Relaxed structures from a DFT study of the Al vacancy on Al-terminated D023 Al3Zr(001)

They can include metastable forms and reference structures, such as a clean host or a free molecule. Learned potentials proposed many of the starting structures, and made any amorphous part.

A slab (Al63Zr16), relaxed in r2SCAN with the first 32 atoms held:
79
Lattice="8.0032 -8.0032 0 8.0032 8.0032 0 0 0 24" pbc="T T F"
Al 8.003 -6.002 6.5
Al 6.002 -4.002 6.5
Al 10.004 -4.002 6.5
Al 4.002 -2.001 6.5
Al 8.003 -2.001 6.5
Al 12.005 -2.001 6.5
Al 2.001 0 6.5
Al 6.002 0 6.5
Al 10.004 0 6.5
Al 14.006 0 6.5
Al 4.002 2.001 6.5
Al 8.003 2.001 6.5
Al 12.005 2.001 6.5
Al 6.002 4.002 6.5
Al 10.004 4.002 6.5
Al 8.003 6.002 6.5
Al 6.002 -6.002 8.645
Al 2.001 -2.001 8.645
Al 6.002 -2.001 8.645
Al 10.004 -2.001 8.645
Al 2.001 2.001 8.645
Al 6.002 2.001 8.645
Al 10.004 2.001 8.645
Al 6.002 6.002 8.645
Zr 4.002 -4.002 8.761
Zr 8.003 -4.002 8.761
Zr 0 0 8.761
Zr 4.002 0 8.761
Zr 8.003 0 8.761
Zr 12.005 0 8.761
Zr 4.002 4.002 8.761
Zr 8.003 4.002 8.761
Al 8.003 -6.002 10.821
Al 6.005 -4.009 10.797
Al 10.002 -4.009 10.797
Al 4.002 -2.001 10.783
Al 8.003 -2.006 10.795
Al 12.005 -2.001 10.783
Al 1.998 0.008 10.797
Al 6.008 0 10.789
Al 9.998 0 10.789
Al 14.008 0.008 10.797
Al 3.996 2.001 10.787
Al 8.003 2.001 10.794
Al 12.011 2.001 10.787
Al 6.008 4.002 10.789
Al 9.998 4.002 10.789
Al 8.003 6.008 10.795
Zr 8.003 -4 12.841
Zr 0 -0.001 12.841
Zr 4.016 0.01 12.81
Zr 11.991 0.01 12.81
Zr 4.016 3.992 12.81
Zr 11.991 3.992 12.809
Al 2.013 -1.99 12.902
Al 5.99 -2.011 12.902
Al 10.016 -2.011 12.901
Al 13.993 -1.99 12.902
Zr 8.003 -0.014 12.856
Al 6.006 2.001 12.933
Al 10 2.001 12.933
Zr 8.003 4.016 12.855
Al 6.017 -6.002 13
Al 9.99 -6.002 13.001
Al 5.952 -3.984 14.975
Al 10.055 -3.982 14.975
Al 8.002 -2.08 14.978
Al 4.002 -2.001 14.956
Al 12.005 -2.001 14.957
Al 2.052 -0.018 14.976
Al 5.996 -0.011 14.987
Al 10.01 -0.011 14.986
Al 13.955 -0.018 14.976
Al 8.004 2.001 15.004
Al 5.996 4.013 14.986
Al 10.01 4.014 14.986
Al 8.003 6.081 14.978
Al 3.942 2.002 15.054
Al 12.062 2.001 15.053
